Relaxed point defects in CaLaMgTaO6 (P21)

Each is one defect in a periodic cell, named by the atoms that it adds and removes. Nearby atoms may have rearranged, and its site needn't be the most stable one. Unless it was free, the lattice is the bulk crystal's, which may come from another functional.

One interstitial La atom (Ca8La9Mg8O48Ta8, charge +3), loosely relaxed in r2SCAN+rVV10:
81
Lattice="-11.0563 0 0.0076 -5.5159 5.6171 -7.8671 -5.5159 -5.6171 -7.8671" pbc="T T T"
O -13.531 -1.114 -14.066
Ta -15.134 -0.007 -13.855
Ta -20.632 -0.115 -13.834
O -16.278 -1.6 -13.399
O -11.137 1.094 -13.404
O -16.678 1.141 -13.342
O -12.742 -2.766 -11.784
La -12.351 -0.259 -11.82
La -17.843 -0.206 -11.773
O -14.711 0.021 -11.824
O -9.169 -0.007 -11.839
La -15.144 2.531 -11.75
La -9.668 2.546 -11.811
O -18.317 -2.709 -11.733
O -10.745 -1.713 -10.165
O -16.774 1.208 -10.162
O -11.274 1.153 -10.235
O -16.32 3.944 -10.157
O -10.779 3.922 -10.17
O -16.325 -1.691 -9.994
Mg -9.686 -0.056 -9.871
Ta -17.943 -2.932 -9.822
Ta -12.265 -2.891 -9.79
Mg -15.086 -0.033 -9.823
Ta -17.899 2.836 -9.786
O -8.579 1.792 -9.658
Ta -12.367 2.777 -9.744
O -13.881 -4.051 -9.58
O -13.965 1.655 -9.565
O -8.476 -3.951 -9.541
O -13.44 -1.305 -9.532
O -13.459 4.381 -9.508
O -7.871 -1.191 -9.363
Ca -12.431 -5.493 -7.858
O -11.918 -3.06 -7.899
O -6.36 -3.127 -7.884
La -14.877 -2.813 -7.882
Ca -9.552 -2.574 -7.867
O -15.267 -0.151 -7.859
Ca -12.444 0.199 -7.918
Ca -7.871 0.778 -7.919
O -11.882 2.587 -7.897
O -6.482 2.604 -7.91
Ca -15.142 2.917 -7.898
Ca -9.667 3.195 -7.909
Ca -6.853 -5.478 -7.825
O -10.059 -0.121 -7.827
O -15.567 5.519 -7.84
O -10.13 5.465 -7.838
Ca -6.201 -0.961 -7.722
O -7.991 -1.035 -6.266
O -13.979 -4.075 -6.161
O -8.557 -3.98 -6.204
O -13.477 -1.197 -6.18
O -14.025 1.641 -6.173
O -13.533 4.426 -6.214
O -8.691 1.725 -6.143
Mg -6.872 -2.976 -5.867
Mg -12.318 -2.879 -5.896
Ta -15.017 0.006 -5.948
Ta -9.725 -0.04 -5.884
Mg -12.354 2.787 -5.946
Mg -6.872 2.776 -5.939
O -5.194 -1.651 -5.747
O -5.64 1.068 -5.639
O -5.224 3.955 -5.613
O -10.741 -1.645 -5.529
O -11.251 1.109 -5.494
La -6.81 -0.249 -3.976
O -3.66 0.022 -3.985
O -9.187 0.062 -3.971
La -4.139 2.566 -3.983
O -12.809 -2.731 -3.886
O -7.249 -2.717 -3.916
La -12.356 -0.267 -3.896
La -9.62 2.637 -3.938
O -5.65 1.173 -2.415
O -11.209 1.198 -2.328
Mg -9.584 -0.072 -1.942
Mg -4.088 -0.03 -1.933
O -2.38 -1.141 -1.644

One interstitial La atom (Ca8La9Mg8O48Ta8, charge +2, atomic moments summing to 0.8 μB), loosely relaxed in r2SCAN+rVV10:
81
Lattice="-11.0563 0 0.0076 -5.5159 5.6171 -7.8671 -5.5159 -5.6171 -7.8671" pbc="T T T"
O -13.519 -1.098 -14.073
Ta -15.129 0 -13.859
Ta -20.639 -0.11 -13.823
O -16.282 -1.589 -13.404
O -16.69 1.12 -13.359
O -11.135 1.108 -13.398
O -12.741 -2.763 -11.782
La -12.357 -0.253 -11.826
La -17.833 -0.217 -11.764
O -14.714 0.034 -11.832
O -9.162 -0.005 -11.836
La -15.149 2.552 -11.774
La -9.656 2.556 -11.815
O -18.311 -2.694 -11.725
O -11.278 1.161 -10.259
O -10.745 -1.722 -10.182
O -10.782 3.936 -10.192
O -16.767 1.182 -10.142
O -16.311 3.91 -10.114
O -16.318 -1.688 -10.002
Mg -9.7 -0.057 -9.868
Ta -12.264 -2.893 -9.804
Ta -6.891 -2.927 -9.815
Mg -15.072 -0.031 -9.828
Ta -12.364 2.782 -9.754
Ta -6.861 2.788 -9.768
O -8.616 1.796 -9.655
O -13.89 -4.051 -9.584
O -13.958 1.657 -9.564
O -8.481 -3.938 -9.516
O -13.428 -1.301 -9.541
O -13.461 4.381 -9.488
O -7.87 -1.18 -9.369
Ca -12.416 -5.5 -7.854
O -11.943 -3.087 -7.911
O -6.342 -3.115 -7.885
La -14.896 -2.8 -7.88
O -15.237 -0.158 -7.854
O -10.146 -0.148 -7.866
Ca -12.45 0.209 -7.902
O -11.872 2.602 -7.91
O -6.486 2.585 -7.88
Ca -15.159 2.933 -7.924
Ca -9.657 3.203 -7.899
Ca -6.858 -5.469 -7.84
Ca -9.587 -2.548 -7.82
Ca -6.185 -0.895 -7.754
Ca -7.986 0.751 -7.849
O -15.572 5.521 -7.832
O -10.12 5.467 -7.845
O -7.947 -1.051 -6.263
O -13.983 -4.075 -6.166
O -8.544 -3.987 -6.217
O -13.463 -1.205 -6.17
O -14.036 1.656 -6.196
O -13.537 4.434 -6.216
O -8.707 1.806 -6.088
Mg -12.36 2.792 -5.952
Mg -12.311 -2.892 -5.904
Mg -6.87 -2.947 -5.882
Ta -14.997 0.002 -5.93
Ta -9.72 -0.017 -5.9
Mg -6.876 2.777 -5.931
O -5.179 -1.639 -5.735
O -10.71 -1.722 -5.568
O -5.616 1.074 -5.619
O -5.229 3.964 -5.598
O -11.29 1.132 -5.515
La -6.836 -0.253 -3.995
O -3.599 0.037 -3.985
La -9.635 2.606 -3.952
La -4.127 2.567 -3.981
O -12.778 -2.774 -3.882
O -7.257 -2.708 -3.919
La -12.261 -0.318 -3.937
O -9.198 0.021 -3.942
O -5.646 1.171 -2.429
O -11.22 1.191 -2.319
Mg -9.591 -0.081 -1.935
Mg -4.069 -0.03 -1.945
O -2.381 -1.163 -1.633

One interstitial Mg atom (Ca8La8Mg9O48Ta8, charge +2), loosely relaxed in r2SCAN+rVV10:
81
Lattice="-11.0563 0 0.0076 -5.5159 5.6171 -7.8671 -5.5159 -5.6171 -7.8671" pbc="T T T"
O -13.647 -1.175 -14.056
O -19.068 -1.086 -14.013
Ta -15.224 -0.022 -13.856
Ta -9.664 -0.112 -13.78
O -16.811 1.145 -13.452
O -11.235 1.1 -13.395
O -16.348 -1.583 -13.327
O -10.822 -1.624 -13.341
O -9.189 0.071 -11.852
La -15.186 2.583 -11.862
La -17.857 -0.22 -11.758
La -12.436 -0.177 -11.776
O -14.794 0.128 -11.841
La -9.764 2.589 -11.83
O -12.916 -2.697 -11.703
O -18.287 -2.78 -11.646
O -10.865 -1.64 -10.159
O -16.814 1.232 -10.208
O -11.269 1.232 -10.202
O -16.352 -1.621 -10.098
Mg -9.669 0 -9.769
Mg -15.188 0.088 -9.81
Ta -6.939 2.777 -9.774
Ta -12.424 -2.791 -9.735
Ta -6.887 -2.792 -9.677
Ta -12.404 2.823 -9.73
O -13.476 -1.09 -9.458
O -8.497 1.636 -9.527
O -14.013 1.74 -9.547
O -8.015 4.41 -9.511
O -8.434 -3.952 -9.387
O -14.117 -3.856 -9.413
O -7.984 -1.225 -9.41
Mg -15.688 -4.207 -8.264
O -6.137 -3.037 -7.862
O -12 -2.942 -7.869
O -6.471 2.643 -7.908
O -11.902 2.651 -7.883
Ca -15.225 2.873 -7.859
Ca -9.581 3.017 -7.884
Ca -7.144 -5.514 -7.825
Ca -12.489 -5.361 -7.828
Ca -9.661 -2.578 -7.833
Ca -14.822 -1.979 -7.828
O -10.176 -0.183 -7.836
O -15.642 0.119 -7.789
Ca -12.419 0.318 -7.812
Ca -6.958 0.27 -7.82
O -15.76 5.205 -7.837
O -10.181 5.402 -7.835
O -14.357 -3.997 -6.552
O -8.569 -4.034 -6.271
O -8.082 -1.175 -6.25
O -13.585 -1.023 -6.185
O -8.557 1.59 -6.249
O -14.091 1.737 -6.133
Mg -6.861 -2.83 -5.97
Ta -9.652 -0.014 -6.003
Mg -12.449 -2.795 -5.925
Ta -4.136 0.144 -5.89
Mg -12.399 2.823 -5.915
Mg -6.942 2.808 -5.908
O -5.257 -1.492 -5.555
O -10.822 -1.594 -5.527
O -11.224 1.15 -5.527
O -5.707 1.241 -5.469
O -9.214 0.062 -3.985
O -12.955 -2.746 -3.928
O -7.293 -2.718 -3.91
La -12.376 -0.212 -3.912
La -6.849 -0.229 -3.934
O -3.691 0.189 -3.923
La -9.741 2.577 -3.892
La -4.141 2.644 -3.842
O -10.907 -1.708 -2.429
O -5.319 -1.641 -2.358
O -5.783 1.251 -2.293
O -11.2 1.164 -2.177
Mg -9.632 -0.278 -2.085
Mg -4.158 -0.008 -1.907
O -7.924 -1.131 -1.654

One interstitial Ta atom (Ca8La8Mg8O48Ta9, charge +5), loosely relaxed in r2SCAN+rVV10:
81
Lattice="-11.0563 0 0.0076 -5.5159 5.6171 -7.8671 -5.5159 -5.6171 -7.8671" pbc="T T T"
O -19.043 -1.091 -14.021
O -11.231 0.995 -13.961
O -13.659 -1.199 -13.939
Ta -15.24 -0.029 -13.842
Ta -9.617 -0.255 -13.644
O -16.808 1.151 -13.502
O -10.802 -1.665 -13.3
O -16.389 -1.566 -13.336
La -15.166 2.606 -11.868
La -12.495 -0.099 -11.797
O -14.83 0.137 -11.839
O -9.251 0.138 -11.84
La -9.704 2.695 -11.771
O -12.737 2.774 -11.83
O -12.914 -2.737 -11.671
La -17.816 -0.142 -11.742
O -18.263 -2.824 -11.62
O -16.367 -1.614 -10.156
O -16.797 1.235 -10.171
O -11.261 1.219 -10.205
O -10.818 -1.664 -10.145
Ta -12.342 -2.729 -9.765
Mg -15.189 0.097 -9.829
Ta -12.404 2.806 -9.754
Ta -6.93 2.774 -9.764
Ta -6.939 -2.717 -9.714
Mg -9.676 0.026 -9.742
O -13.433 -1.043 -9.561
O -14.017 1.739 -9.602
O -8.481 1.628 -9.531
O -8.444 -3.914 -9.361
O -7.993 -1.182 -9.428
O -14.32 -3.82 -9.23
Ta -15.795 -4.241 -8.001
Ca -12.412 -5.41 -7.88
O -12.096 -2.891 -7.875
O -6.039 -2.797 -7.869
Ca -14.608 -1.851 -7.873
Ca -15.228 2.73 -7.882
O -11.953 2.665 -7.896
O -6.488 2.705 -7.896
Ca -9.622 2.948 -7.886
O -15.662 5.116 -7.907
Ca -9.701 -2.579 -7.772
O -10.161 -0.172 -7.828
O -15.587 0.158 -7.789
Ca -6.944 0.279 -7.793
Ca -12.378 0.351 -7.783
O -10.074 5.371 -7.844
O -14.365 -4.021 -6.591
O -8.555 -4.05 -6.267
O -8.081 -1.166 -6.206
O -8.548 1.592 -6.243
O -13.549 -1 -6.113
O -14.112 1.746 -6.058
Mg -6.886 -2.804 -5.982
Ta -9.657 0.005 -5.993
Mg -12.413 -2.788 -5.914
Ta -4.148 0.126 -5.877
Mg -12.404 2.808 -5.915
Mg -6.947 2.793 -5.893
O -11.236 1.159 -5.552
O -10.805 -1.592 -5.528
O -5.246 -1.507 -5.548
O -5.714 1.224 -5.466
La -6.881 -0.255 -3.955
O -9.258 0.152 -3.964
O -12.922 -2.819 -3.948
La -12.364 -0.242 -3.931
O -3.716 0.155 -3.902
La -9.731 2.633 -3.95
La -4.125 2.526 -3.81
O -10.923 -1.703 -2.457
O -5.332 -1.644 -2.351
O -5.841 1.223 -2.236
Mg -9.621 -0.326 -2.122
Mg -4.188 -0.038 -1.922
O -11.279 1.079 -1.875
O -2.54 -1.238 -1.76
O -7.904 -1.126 -1.745
Ca -1.868 -0.003 -0.002

One interstitial Ta atom (Ca8La8Mg8O48Ta9, charge +4, atomic moments summing to 0.8 μB), loosely relaxed in r2SCAN+rVV10:
81
Lattice="-11.0563 0 0.0076 -5.5159 5.6171 -7.8671 -5.5159 -5.6171 -7.8671" pbc="T T T"
O -13.661 -1.2 -13.959
O -18.989 -1.08 -13.962
O -11.267 1.028 -13.92
Ta -15.244 -0.029 -13.848
Ta -20.642 -0.233 -13.697
O -16.811 1.146 -13.488
O -16.37 -1.577 -13.315
O -10.821 -1.637 -13.331
La -12.471 -0.113 -11.817
O -14.809 0.146 -11.843
O -9.26 0.119 -11.84
La -15.173 2.608 -11.837
La -9.704 2.65 -11.806
O -18.416 2.797 -11.798
O -12.755 2.771 -11.825
O -12.901 -2.765 -11.693
La -17.828 -0.154 -11.746
O -18.303 -2.831 -11.648
O -16.402 -1.608 -10.178
O -16.78 1.243 -10.161
O -11.259 1.207 -10.206
O -10.84 -1.692 -10.138
Ta -12.377 -2.774 -9.778
Mg -9.68 0.01 -9.751
Mg -15.181 0.068 -9.829
Ta -12.389 2.803 -9.76
Ta -6.929 2.767 -9.763
Ta -6.968 -2.734 -9.745
O -13.431 -1.06 -9.588
O -13.997 1.72 -9.58
O -8.02 -1.183 -9.45
O -8.48 1.624 -9.529
O -8.473 -3.921 -9.375
O -14.287 -3.852 -9.294
Ca -12.456 -5.409 -7.886
Ta -15.895 -4.119 -7.942
O -12.114 -2.891 -7.867
O -6.16 -2.714 -7.853
O -11.938 2.675 -7.895
O -6.492 2.703 -7.891
Ca -15.23 2.778 -7.914
Ca -9.614 2.956 -7.884
O -15.509 5.175 -7.872
Ca -7.316 5.584 -7.865
Ca -9.714 -2.584 -7.79
Ca -14.483 -1.911 -7.846
O -10.179 -0.178 -7.827
O -15.561 0.094 -7.798
Ca -6.919 0.233 -7.805
Ca -12.391 0.365 -7.804
O -10.116 5.356 -7.845
O -14.372 -4 -6.478
O -8.581 -4.047 -6.276
O -8.083 -1.153 -6.192
O -8.558 1.593 -6.248
O -13.52 -0.989 -6.088
O -14.121 1.751 -6.108
Mg -6.93 -2.807 -5.961
Ta -9.661 0.007 -5.995
Mg -12.398 -2.797 -5.89
Ta -4.138 0.118 -5.891
Mg -12.401 2.808 -5.913
Mg -6.95 2.786 -5.902
O -10.792 -1.599 -5.519
O -5.236 -1.518 -5.543
O -11.24 1.159 -5.543
O -5.717 1.214 -5.485
La -6.875 -0.259 -3.965
O -9.263 0.134 -3.967
La -12.365 -0.233 -3.915
O -3.704 0.178 -3.91
La -9.734 2.622 -3.912
La -4.161 2.552 -3.854
O -10.909 -1.677 -2.402
O -5.32 -1.657 -2.375
O -5.844 1.2 -2.236
Mg -9.601 -0.242 -2.066
Mg -4.185 -0.038 -1.923
O -11.272 1.148 -1.906
O -7.896 -1.144 -1.766
O -2.536 -1.24 -1.75

O in place of one Ca atom (Ca7La8Mg8O49Ta8, charge -2), loosely relaxed in r2SCAN+rVV10:
80
Lattice="-11.0563 0 0.0076 -5.5159 5.6171 -7.8671 -5.5159 -5.6171 -7.8671" pbc="T T T"
O -13.649 -1.185 -14.037
Ta -20.683 -0.028 -13.882
Ta -15.254 0.006 -13.887
O -16.385 -1.566 -13.393
O -10.86 -1.587 -13.424
O -11.273 1.084 -13.413
O -16.697 1.223 -13.281
O -18.376 -2.768 -11.753
O -12.848 -2.758 -11.771
La -17.91 -0.243 -11.814
La -12.407 -0.236 -11.816
O -9.211 0.049 -11.822
O -14.753 0.076 -11.819
La -9.749 2.519 -11.767
O -12.805 2.837 -11.75
La -15.174 2.574 -11.746
O -10.909 -1.616 -10.373
O -16.392 -1.669 -10.229
O -16.811 1.194 -10.185
O -11.266 1.2 -10.205
O -10.87 3.963 -10.152
O -14.129 -3.896 -9.763
Ta -12.421 -2.893 -9.778
Ta -6.845 -2.87 -9.764
Mg -15.186 -0.057 -9.783
Mg -9.675 -0.057 -9.808
Ta -12.427 2.788 -9.686
Ta -6.902 2.782 -9.729
O -13.64 4.277 -9.598
O -8.435 -3.986 -9.506
O -13.55 -1.262 -9.475
O -7.978 -1.242 -9.469
O -13.987 1.586 -9.455
O -8.483 1.641 -9.463
O -7.985 4.402 -9.448
O -11.56 -2.324 -7.992
O -6.369 -3.03 -7.898
Ca -15.031 -2.669 -7.908
Ca -9.311 -2.575 -7.852
Ca -12.46 0.119 -7.897
Ca -6.978 0.235 -7.852
O -11.887 2.537 -7.874
O -6.358 2.605 -7.886
Ca -15.095 3.07 -7.892
Ca -9.611 3.083 -7.886
O -15.708 5.457 -7.85
Ca -6.996 -5.418 -7.768
O -12.534 -3.451 -7.818
O -15.748 -0.287 -7.831
O -10.125 -0.226 -7.847
O -10.028 5.46 -7.846
O -14.123 1.569 -6.29
O -8.585 1.594 -6.277
O -8.539 -4.023 -6.218
O -13.613 -1.178 -6.232
O -8.069 -1.182 -6.244
O -13.723 4.342 -6.109
O -14.256 -3.941 -6.036
Ta -15.206 -0.048 -6.002
Ta -9.676 -0.04 -5.989
Mg -12.438 2.774 -5.961
Mg -12.474 -2.895 -5.859
Mg -6.86 -2.858 -5.913
Mg -6.914 2.78 -5.945
O -5.727 1.115 -5.555
O -10.832 -1.587 -5.451
O -5.305 -1.603 -5.464
O -11.234 1.127 -5.538
O -9.2 0.05 -4.01
O -3.696 0.081 -3.991
La -9.677 2.584 -3.966
La -4.186 2.635 -4.002
La -12.407 -0.245 -3.927
La -6.852 -0.246 -3.885
O -12.916 -2.726 -3.847
O -11.272 1.184 -2.378
O -5.682 1.278 -2.405
O -10.891 -1.665 -2.326
Mg -9.641 -0.017 -1.926
Mg -4.155 0.004 -1.917

O in place of one Ca atom (Ca7La8Mg8O49Ta8, charge -4), loosely relaxed in r2SCAN+rVV10:
80
Lattice="-11.0563 0 0.0076 -5.5159 5.6171 -7.8671 -5.5159 -5.6171 -7.8671" pbc="T T T"
O -19.228 -1.227 -13.998
O -13.63 -1.173 -13.997
Ta -20.687 -0.001 -13.86
Ta -15.24 0.012 -13.892
O -10.824 -1.594 -13.439
O -16.408 -1.535 -13.403
O -11.329 1.049 -13.404
O -16.695 1.237 -13.312
O -12.738 -2.771 -11.762
O -18.439 -2.736 -11.759
La -17.911 -0.224 -11.831
O -14.744 0.068 -11.827
O -9.223 0.052 -11.806
La -9.714 2.543 -11.753
La -15.194 2.568 -11.766
La -12.366 -0.354 -11.731
O -16.425 -1.656 -10.268
O -10.835 -1.65 -10.269
O -16.806 1.194 -10.185
O -11.271 1.196 -10.185
O -10.871 3.947 -10.129
O -14.276 -3.793 -9.913
Ta -17.919 -2.873 -9.79
Mg -15.182 -0.078 -9.775
Mg -9.642 -0.044 -9.811
Ta -12.45 2.781 -9.682
Ta -6.878 2.803 -9.736
O -13.638 4.289 -9.571
O -8.486 -3.946 -9.516
Ta -12.428 -2.994 -9.478
O -13.545 -1.273 -9.488
O -7.95 -1.203 -9.464
O -14.021 1.602 -9.48
O -8.469 1.675 -9.474
O -7.957 4.422 -9.441
O -12.978 -3.986 -7.961
O -6.388 -3.043 -7.916
Ca -15.065 -2.815 -7.926
Ca -9.379 -2.467 -7.906
O -11.526 -2.154 -7.925
Ca -12.336 -0.01 -7.945
Ca -6.981 0.254 -7.853
O -11.925 2.542 -7.864
O -6.325 2.615 -7.882
Ca -9.64 3.019 -7.873
Ca -15.071 3.111 -7.869
Ca -7.008 -5.383 -7.756
O -15.766 -0.311 -7.841
O -9.98 -0.014 -7.834
O -9.983 5.396 -7.847
O -15.72 5.527 -7.841
O -8.578 -3.987 -6.251
Mg -12.407 -2.992 -6.291
O -14.149 1.578 -6.263
O -13.597 -1.173 -6.236
O -8.036 -1.147 -6.239
O -8.535 1.652 -6.225
Ta -15.191 -0.072 -6.032
Ta -9.632 0.006 -5.957
O -14.326 -3.889 -5.917
Mg -6.875 -2.857 -5.913
Mg -12.46 2.774 -5.942
Mg -6.873 2.783 -5.931
O -5.717 1.092 -5.57
O -5.302 -1.617 -5.463
O -10.767 -1.542 -5.457
O -11.208 1.159 -5.517
La -12.396 -0.293 -3.987
O -3.703 0.033 -3.987
O -9.158 0.059 -3.995
La -9.563 2.657 -3.986
O -7.309 -2.75 -3.877
La -6.828 -0.212 -3.875
La -4.274 2.605 -3.932
O -12.88 -2.711 -3.82
O -11.349 1.154 -2.382
O -5.689 1.237 -2.363
O -10.856 -1.657 -2.318
Mg -9.631 0.026 -1.929
Mg -4.147 -0.008 -1.906

O in place of one Ca atom (Ca7La8Mg8O49Ta8, charge -3, atomic moments summing to 0.9 μB), loosely relaxed in r2SCAN+rVV10:
80
Lattice="-11.0563 0 0.0076 -5.5159 5.6171 -7.8671 -5.5159 -5.6171 -7.8671" pbc="T T T"
O -19.219 -1.232 -13.989
O -13.63 -1.174 -14.016
Ta -20.688 -0.013 -13.865
Ta -15.245 0.006 -13.887
O -16.384 -1.559 -13.398
O -10.833 -1.6 -13.44
O -11.312 1.059 -13.407
O -16.697 1.224 -13.304
O -12.784 -2.756 -11.764
O -18.411 -2.745 -11.755
La -12.394 -0.299 -11.777
La -17.915 -0.235 -11.834
O -9.227 0.035 -11.808
O -14.751 0.072 -11.822
La -9.733 2.529 -11.758
La -15.184 2.57 -11.763
O -10.878 -1.636 -10.299
O -16.403 -1.665 -10.245
O -16.813 1.191 -10.19
O -11.276 1.192 -10.193
O -16.384 3.953 -10.188
O -10.87 3.954 -10.135
O -14.171 -3.881 -9.847
Ta -17.908 -2.87 -9.775
Mg -15.189 -0.062 -9.781
Mg -9.658 -0.052 -9.808
Ta -12.441 2.784 -9.685
Ta -6.889 2.791 -9.742
Ta -12.401 -2.926 -9.614
O -13.637 4.285 -9.573
O -8.459 -3.965 -9.51
O -13.556 -1.269 -9.496
O -7.96 -1.221 -9.463
O -14.007 1.595 -9.468
O -8.481 1.664 -9.483
O -7.964 4.417 -9.466
O -12.849 -3.776 -7.91
O -6.38 -3.036 -7.907
Ca -15.047 -2.727 -7.915
Ca -9.34 -2.522 -7.868
O -11.527 -2.239 -7.947
Ca -12.388 0.04 -7.933
O -11.909 2.531 -7.869
O -6.351 2.611 -7.891
Ca -9.63 3.043 -7.878
Ca -15.091 3.091 -7.88
Ca -7 -5.4 -7.766
O -15.757 -0.296 -7.836
O -10.047 -0.102 -7.84
Ca -6.981 0.245 -7.845
O -9.992 5.42 -7.848
O -15.703 5.501 -7.845
O -14.149 1.589 -6.268
O -8.56 -4.003 -6.233
O -13.603 -1.165 -6.245
O -8.054 -1.163 -6.239
O -8.561 1.627 -6.241
Mg -12.422 -2.908 -6.069
O -14.312 -3.907 -5.95
Ta -15.2 -0.054 -6.015
Ta -9.658 -0.014 -5.972
Mg -12.448 2.775 -5.951
Mg -6.866 -2.859 -5.909
Mg -6.895 2.782 -5.936
O -5.731 1.099 -5.569
O -10.806 -1.563 -5.456
O -5.299 -1.61 -5.467
O -11.218 1.147 -5.519
La -12.405 -0.264 -3.955
O -9.184 0.044 -4.004
O -3.7 0.058 -3.991
La -9.603 2.616 -3.956
La -4.229 2.613 -3.969
O -7.301 -2.758 -3.879
O -12.884 -2.72 -3.854
La -6.843 -0.221 -3.87
O -11.3 1.176 -2.382
O -5.677 1.262 -2.392
Mg -9.64 -0.006 -1.932
Mg -4.148 -0.002 -1.913

O in place of one Ca atom (Ca7La8Mg8O49Ta8, charge +1, atomic moments summing to 0.9 μB), loosely relaxed in r2SCAN+rVV10:
80
Lattice="-11.0563 0 0.0076 -5.5159 5.6171 -7.8671 -5.5159 -5.6171 -7.8671" pbc="T T T"
O -19.284 -1.282 -13.915
Ta -20.669 0.02 -13.901
Ta -15.158 0.029 -13.616
O -16.37 -1.51 -13.444
O -10.92 -1.511 -13.361
O -11.221 1.168 -13.417
O -16.655 1.237 -13.19
O -18.323 -2.735 -11.751
O -12.948 -2.625 -11.81
La -17.985 -0.188 -11.75
La -12.214 -0.106 -11.756
O -14.638 0.04 -11.798
O -9.285 0.097 -11.807
La -9.717 2.61 -11.792
La -15.193 2.709 -11.684
O -10.868 -1.679 -10.164
O -16.364 -1.643 -10.213
O -16.772 1.258 -10.201
O -11.213 1.275 -10.164
Ta -12.488 -2.87 -9.976
Mg -9.655 -0.02 -9.762
O -14.062 -3.911 -9.65
Ta -6.865 -2.825 -9.741
Mg -15.171 -0.027 -9.742
Ta -12.418 2.844 -9.695
Ta -6.915 2.813 -9.702
O -13.667 4.301 -9.628
O -8.449 -3.972 -9.499
O -7.977 -1.21 -9.467
O -13.952 1.597 -9.475
O -8.447 1.622 -9.446
O -8.092 4.396 -9.394
O -13.431 -1.287 -9.312
O -10.511 -5.33 -7.878
O -11.799 -3.471 -7.887
O -6.355 -3.006 -7.904
Ca -15.082 -2.602 -7.889
Ca -9.468 -2.551 -7.911
O -11.907 2.632 -7.874
O -6.344 2.643 -7.882
Ca -9.607 3 -7.881
Ca -15.086 3.07 -7.893
Ca -6.946 -5.401 -7.835
O -11.79 -4.885 -7.845
O -10.218 -0.251 -7.845
O -15.728 -0.237 -7.838
Ca -12.51 0.288 -7.813
Ca -6.944 0.252 -7.836
O -15.708 5.452 -7.837
O -8.261 4.454 -6.43
O -8.559 -4.047 -6.304
O -13.614 -1.188 -6.259
O -8.087 -1.174 -6.258
O -14.094 1.585 -6.284
O -8.581 1.589 -6.276
O -14.133 -3.955 -6.126
Mg -6.881 -2.841 -5.954
Ta -15.199 -0.023 -6.007
Ta -9.677 -0.038 -6.021
Mg -12.442 2.828 -5.958
Mg -6.929 2.827 -5.983
Mg -12.447 -2.877 -5.829
O -11.236 1.158 -5.569
O -5.709 1.162 -5.556
O -10.843 -1.614 -5.547
O -5.314 -1.572 -5.496
La -4.136 2.669 -4.051
La -6.883 -0.271 -3.962
La -12.388 -0.214 -3.95
O -9.269 0.038 -4.016
O -3.66 0.093 -4.02
La -9.824 2.541 -3.97
O -7.294 -2.781 -3.893
O -12.91 -2.691 -3.829
O -5.706 1.295 -2.534
O -11.266 1.22 -2.364
O -10.942 -1.588 -2.308
O -5.358 -1.584 -2.283
Mg -4.142 0.041 -2.053
Mg -9.661 0.004 -1.904

O in place of one La atom (Ca8La7Mg8O49Ta8, charge +1), loosely relaxed in r2SCAN+rVV10:
80
Lattice="-11.0563 0 0.0076 -5.5159 5.6171 -7.8671 -5.5159 -5.6171 -7.8671" pbc="T T T"
O -19.109 -1.134 -14.059
O -13.562 -1.145 -14.049
Ta -20.696 0.007 -13.851
Ta -15.155 -0.029 -13.893
O -16.753 1.106 -13.545
O -16.314 -1.608 -13.42
O -10.793 -1.573 -13.37
O -11.244 1.14 -13.428
La -17.89 -0.171 -11.894
O -14.805 0.113 -11.852
La -15.186 2.612 -11.866
O -12.863 -2.702 -11.761
La -12.389 -0.198 -11.775
O -9.197 0.126 -11.825
La -9.631 2.631 -11.798
O -18.277 2.673 -11.757
O -18.387 -2.61 -11.687
O -10.873 -1.645 -10.162
O -11.256 1.251 -10.23
O -16.342 -1.811 -10.148
O -16.856 1.094 -10.102
O -16.183 3.756 -10.05
Ta -12.469 -2.82 -9.759
Mg -15.187 -0.043 -9.77
Mg -9.668 0.062 -9.785
Ta -17.823 2.717 -9.831
Ta -7.037 -2.662 -9.701
Ta -12.412 2.818 -9.747
O -14.12 -3.926 -9.592
O -8.611 -3.786 -9.499
O -13.516 -1.179 -9.47
O -13.987 1.659 -9.539
O -8.559 1.949 -9.5
O -13.459 4.451 -9.46
O -7.953 -1.047 -9.405
O -11.988 -3.048 -7.92
O -6.362 -3.043 -7.934
Ca -15.13 -2.554 -7.897
O -11.967 2.631 -7.888
O -6.46 2.697 -7.909
Ca -15.144 3.023 -7.893
O -10.054 5.319 -7.894
Ca -12.425 -5.419 -7.822
Ca -9.715 -2.531 -7.823
O -15.726 -0.17 -7.813
O -10.136 -0.075 -7.833
Ca -12.473 0.25 -7.841
O -15.682 5.43 -7.833
Ca -6.898 -5.326 -7.702
Ca -6.953 0.313 -7.698
Ca -9.696 2.857 -7.694
O -8.558 -4.017 -6.283
O -13.646 -1.21 -6.343
O -14.095 1.621 -6.259
O -14.11 -3.999 -6.239
O -8.067 -1.13 -6.201
O -8.5 1.55 -6.146
Mg -6.889 -2.799 -5.96
Ta -15.093 -0.025 -5.983
Mg -12.44 -2.782 -5.93
Ta -9.764 -0.056 -5.917
Mg -12.453 2.769 -5.892
Mg -6.884 2.827 -5.929
O -10.717 -1.731 -5.724
O -11.152 1.243 -5.594
O -5.701 1.163 -5.577
O -5.284 -1.58 -5.53
La -6.876 -0.201 -3.994
O -3.836 0.108 -3.988
La -9.713 2.55 -3.961
O -7.342 -2.704 -3.903
O -9.285 0.004 -3.945
La -4.199 2.591 -3.944
O -12.508 -0.041 -2.909
O -5.324 -1.626 -2.362
O -5.799 1.214 -2.347
O -11.646 0.855 -2.243
Mg -4.163 0.053 -1.96
O -2.142 -0.822 -1.9
Mg -9.645 -0.121 -1.925
